Relaxed structures from a DFT study of H2 adsorbed on Si(100)-(2×1), with one NH2 and one H on each dimer, and every NH2 on the same side of the row

They can include metastable forms and reference structures, such as a clean host or a free molecule. Learned potentials proposed many of the starting structures, and made any amorphous part.

A slab (H30N4Si56), relaxed in r2SCAN+rVV10 with the first 32 atoms held:
90
Lattice="10.8715 0 0 0 10.8715 0 0 0 28" pbc="T T F"
H 0.806 0.806 5.006
H 6.239 0.804 5
H 1.912 1.912 5.006
H 7.35 1.914 5
H 3.524 3.524 5.006
H 8.957 3.522 5
H 4.63 4.63 5.006
H 10.068 4.632 5
H 0.804 6.239 5
H 6.242 6.242 5.006
H 7.348 7.348 5.006
H 1.914 7.35 5
H 3.522 8.957 5
H 8.959 8.959 5.006
H 4.632 10.068 5
H 10.066 10.066 5.006
Si 0 0 5.928
Si 5.436 0 5.928
Si 2.718 2.718 5.928
Si 8.154 2.718 5.928
Si 0 5.436 5.928
Si 5.436 5.436 5.928
Si 2.718 8.154 5.928
Si 8.154 8.154 5.928
Si 4.077 1.359 7.287
Si 9.513 1.359 7.287
Si 1.359 4.077 7.287
Si 6.795 4.077 7.287
Si 4.077 6.795 7.287
Si 9.513 6.795 7.287
Si 1.359 9.513 7.287
Si 6.795 9.513 7.287
Si 8.13 0.024 8.644
Si 5.457 2.696 8.643
Si 10.85 2.741 8.644
Si 8.178 5.414 8.643
Si 2.695 5.459 8.644
Si 0.023 8.13 8.643
Si 5.413 8.178 8.644
Si 2.741 10.851 8.644
Si 1.362 1.362 9.921
Si 4.075 4.076 9.921
Si 6.797 6.796 9.918
Si 9.512 9.512 9.918
Si 6.793 1.359 10.081
Si 9.514 4.078 10.082
Si 1.358 6.793 10.083
Si 4.077 9.514 10.082
Si 2.72 2.718 11.246
Si 5.442 5.433 11.233
Si 8.157 8.152 11.238
Si 0.006 10.866 11.232
Si 8.159 2.713 11.477
Si 0.007 5.429 11.486
Si 2.723 8.147 11.478
Si 5.441 10.867 11.483
Si 9.605 1.292 12.717
Si 4.007 1.428 12.73
Si 1.451 4.014 12.744
Si 6.727 4.147 12.722
Si 4.171 6.73 12.72
Si 9.443 6.864 12.726
Si 6.886 9.449 12.73
Si 1.29 9.581 12.722
Si 2.206 0.505 13.939
Si 4.933 3.225 13.939
Si 7.643 5.944 13.938
Si 10.364 8.662 13.937
Si 0.512 2.231 13.97
Si 3.25 4.959 13.976
Si 5.954 7.673 13.968
Si 8.679 10.393 13.967
H 2.583 0.116 15.335
H 5.326 2.849 15.335
H 8.022 5.563 15.336
H 10.743 8.285 15.337
N 8.381 0.028 15.61
N 0.165 2.702 15.612
N 2.975 5.479 15.616
N 5.634 8.164 15.61
H 7.845 0.88 15.72
H 10.591 3.602 15.737
H 2.436 6.328 15.734
H 5.151 9.046 15.725
H 10.55 2.011 16.173
H 5.193 7.468 16.199
H 8 10.193 16.229
H 2.638 4.778 16.264
H 2.511 2.569 17.042
H 3.176 2.653 17.369

A slab (H30N4Si56), relaxed in r2SCAN+rVV10 with the first 32 atoms held:
90
Lattice="10.8715 0 0 0 10.8715 0 0 0 28" pbc="T T F"
H 0.806 0.806 5.006
H 6.239 0.804 5
H 1.912 1.912 5.006
H 7.35 1.914 5
H 3.524 3.524 5.006
H 8.957 3.522 5
H 4.63 4.63 5.006
H 10.068 4.632 5
H 0.804 6.239 5
H 6.242 6.242 5.006
H 7.348 7.348 5.006
H 1.914 7.35 5
H 3.522 8.957 5
H 8.959 8.959 5.006
H 4.632 10.068 5
H 10.066 10.066 5.006
Si 0 0 5.928
Si 5.436 0 5.928
Si 2.718 2.718 5.928
Si 8.154 2.718 5.928
Si 0 5.436 5.928
Si 5.436 5.436 5.928
Si 2.718 8.154 5.928
Si 8.154 8.154 5.928
Si 4.077 1.359 7.287
Si 9.513 1.359 7.287
Si 1.359 4.077 7.287
Si 6.795 4.077 7.287
Si 4.077 6.795 7.287
Si 9.513 6.795 7.287
Si 1.359 9.513 7.287
Si 6.795 9.513 7.287
Si 8.131 0.023 8.644
Si 5.458 2.696 8.643
Si 10.849 2.742 8.644
Si 8.176 5.414 8.643
Si 2.695 5.459 8.644
Si 0.022 8.131 8.643
Si 5.413 8.177 8.644
Si 2.74 10.85 8.643
Si 1.36 1.36 9.919
Si 4.077 4.077 9.92
Si 6.796 6.796 9.92
Si 9.513 9.513 9.92
Si 6.794 1.36 10.082
Si 9.512 4.078 10.082
Si 1.358 6.795 10.082
Si 4.076 9.513 10.081
Si 2.721 2.716 11.238
Si 5.439 5.434 11.237
Si 8.158 8.151 11.24
Si 0.004 10.87 11.236
Si 8.159 2.713 11.48
Si 0.005 5.43 11.482
Si 2.723 8.148 11.479
Si 5.441 10.866 11.48
Si 9.605 1.297 12.726
Si 4.008 1.428 12.725
Si 1.451 4.013 12.73
Si 6.725 4.146 12.723
Si 4.169 6.732 12.727
Si 9.444 6.863 12.729
Si 6.887 9.45 12.728
Si 1.29 9.582 12.722
Si 2.209 0.506 13.937
Si 4.928 3.225 13.937
Si 7.642 5.943 13.938
Si 10.363 8.665 13.936
Si 0.522 2.237 13.971
Si 3.241 4.956 13.97
Si 5.956 7.675 13.969
Si 8.675 10.394 13.969
H 2.588 0.126 15.336
H 5.308 2.848 15.337
H 8.014 5.563 15.338
H 10.746 8.296 15.337
N 8.371 0.018 15.612
N 0.213 2.726 15.614
N 2.937 5.449 15.615
N 5.647 8.168 15.613
H 7.866 0.887 15.729
H 10.6 3.606 15.737
H 2.41 6.306 15.73
H 5.147 9.04 15.729
H 10.658 2.027 16.211
H 2.536 4.74 16.217
H 5.229 7.467 16.213
H 7.961 10.188 16.218
H 10.434 6.006 16.679
H 10.777 5.596 17.197

A slab (H30N4Si56), relaxed in r2SCAN+rVV10 with the first 32 atoms held:
90
Lattice="10.8715 0 0 0 10.8715 0 0 0 28" pbc="T T F"
H 0.806 0.806 5.006
H 6.239 0.804 5
H 1.912 1.912 5.006
H 7.35 1.914 5
H 3.524 3.524 5.006
H 8.957 3.522 5
H 4.63 4.63 5.006
H 10.068 4.632 5
H 0.804 6.239 5
H 6.242 6.242 5.006
H 7.348 7.348 5.006
H 1.914 7.35 5
H 3.522 8.957 5
H 8.959 8.959 5.006
H 4.632 10.068 5
H 10.066 10.066 5.006
Si 0 0 5.928
Si 5.436 0 5.928
Si 2.718 2.718 5.928
Si 8.154 2.718 5.928
Si 0 5.436 5.928
Si 5.436 5.436 5.928
Si 2.718 8.154 5.928
Si 8.154 8.154 5.928
Si 4.077 1.359 7.287
Si 9.513 1.359 7.287
Si 1.359 4.077 7.287
Si 6.795 4.077 7.287
Si 4.077 6.795 7.287
Si 9.513 6.795 7.287
Si 1.359 9.513 7.287
Si 6.795 9.513 7.287
Si 8.132 0.023 8.644
Si 5.46 2.696 8.642
Si 10.848 2.74 8.645
Si 8.177 5.41 8.642
Si 2.696 5.46 8.643
Si 0.022 8.135 8.644
Si 5.412 8.177 8.644
Si 2.737 10.85 8.644
Si 1.355 1.357 9.925
Si 4.079 4.078 9.916
Si 6.795 6.792 9.915
Si 9.516 9.518 9.924
Si 6.798 1.361 10.081
Si 9.51 4.073 10.083
Si 1.359 6.797 10.079
Si 4.074 9.514 10.081
Si 2.725 2.715 11.232
Si 5.444 5.429 11.237
Si 8.161 8.145 11.229
Si 10.868 0.004 11.256
Si 5.439 0 11.474
Si 8.163 2.705 11.489
Si 0.007 5.43 11.473
Si 2.719 8.152 11.483
Si 4.01 1.432 12.723
Si 1.45 4.012 12.716
Si 6.729 4.143 12.724
Si 4.16 6.722 12.72
Si 9.443 6.856 12.719
Si 6.869 9.431 12.707
Si 1.29 9.584 12.736
Si 9.589 1.286 12.763
Si 2.218 0.51 13.941
Si 4.927 3.229 13.938
Si 7.639 5.949 13.927
Si 10.361 8.652 13.937
Si 0.535 2.237 13.966
Si 3.232 4.953 13.967
Si 5.926 7.673 13.959
Si 8.637 10.343 13.967
H 2.59 0.157 15.347
H 5.303 2.847 15.337
H 8.022 5.573 15.327
H 10.722 8.276 15.343
N 5.416 8.212 15.527
N 0.299 2.757 15.619
N 2.915 5.467 15.601
N 8.097 10.579 15.615
H 2.454 6.362 15.705
H 7.361 0.389 15.754
H 10.525 3.523 15.768
H 6.091 8.761 16.046
H 4.981 7.522 16.126
H 2.454 4.787 16.194
H 0.131 2.042 16.314
H 8.807 10.713 16.323
H 2.791 8.692 16.646
H 2.264 8.455 17.116

A slab (H30N4Si56), relaxed in r2SCAN+rVV10 with the first 32 atoms held:
90
Lattice="10.8715 0 0 0 10.8715 0 0 0 28" pbc="T T F"
H 0.806 0.806 5.006
H 6.239 0.804 5
H 1.912 1.912 5.006
H 7.35 1.914 5
H 3.524 3.524 5.006
H 8.957 3.522 5
H 4.63 4.63 5.006
H 10.068 4.632 5
H 0.804 6.239 5
H 6.242 6.242 5.006
H 7.348 7.348 5.006
H 1.914 7.35 5
H 3.522 8.957 5
H 8.959 8.959 5.006
H 4.632 10.068 5
H 10.066 10.066 5.006
Si 0 0 5.928
Si 5.436 0 5.928
Si 2.718 2.718 5.928
Si 8.154 2.718 5.928
Si 0 5.436 5.928
Si 5.436 5.436 5.928
Si 2.718 8.154 5.928
Si 8.154 8.154 5.928
Si 4.077 1.359 7.287
Si 9.513 1.359 7.287
Si 1.359 4.077 7.287
Si 6.795 4.077 7.287
Si 4.077 6.795 7.287
Si 9.513 6.795 7.287
Si 1.359 9.513 7.287
Si 6.795 9.513 7.287
Si 8.131 0.024 8.644
Si 5.458 2.696 8.643
Si 10.849 2.741 8.644
Si 8.176 5.414 8.643
Si 2.695 5.46 8.644
Si 0.023 8.132 8.643
Si 5.412 8.177 8.644
Si 2.74 10.849 8.643
Si 1.359 1.359 9.92
Si 4.078 4.079 9.919
Si 6.795 6.796 9.919
Si 9.514 9.514 9.92
Si 6.794 1.36 10.081
Si 9.512 4.077 10.081
Si 1.358 6.796 10.083
Si 4.075 9.512 10.082
Si 2.721 2.717 11.235
Si 5.439 5.434 11.239
Si 8.157 8.152 11.236
Si 0.005 10.868 11.24
Si 8.159 2.712 11.48
Si 0.005 5.43 11.48
Si 2.723 8.148 11.483
Si 5.441 10.866 11.479
Si 9.605 1.296 12.728
Si 4.008 1.429 12.72
Si 1.452 4.014 12.727
Si 6.726 4.146 12.725
Si 4.168 6.731 12.731
Si 9.442 6.864 12.724
Si 6.887 9.45 12.727
Si 1.29 9.581 12.73
Si 2.21 0.511 13.936
Si 4.928 3.223 13.935
Si 7.644 5.944 13.938
Si 10.36 8.66 13.939
Si 0.522 2.239 13.968
Si 3.241 4.953 13.971
Si 5.957 7.675 13.97
Si 8.675 10.392 13.969
H 2.596 0.146 15.336
H 5.306 2.843 15.335
H 8.024 5.566 15.337
H 10.729 8.28 15.339
N 8.369 0.014 15.614
N 0.215 2.733 15.612
N 2.938 5.436 15.617
N 5.652 8.177 15.612
H 7.861 0.881 15.732
H 10.586 3.604 15.731
H 2.443 6.309 15.75
H 5.185 9.066 15.732
H 10.673 2.031 16.215
H 2.531 4.731 16.22
H 5.225 7.491 16.222
H 7.966 10.182 16.221
H 2.707 8.626 16.597
H 2.28 8.429 17.173
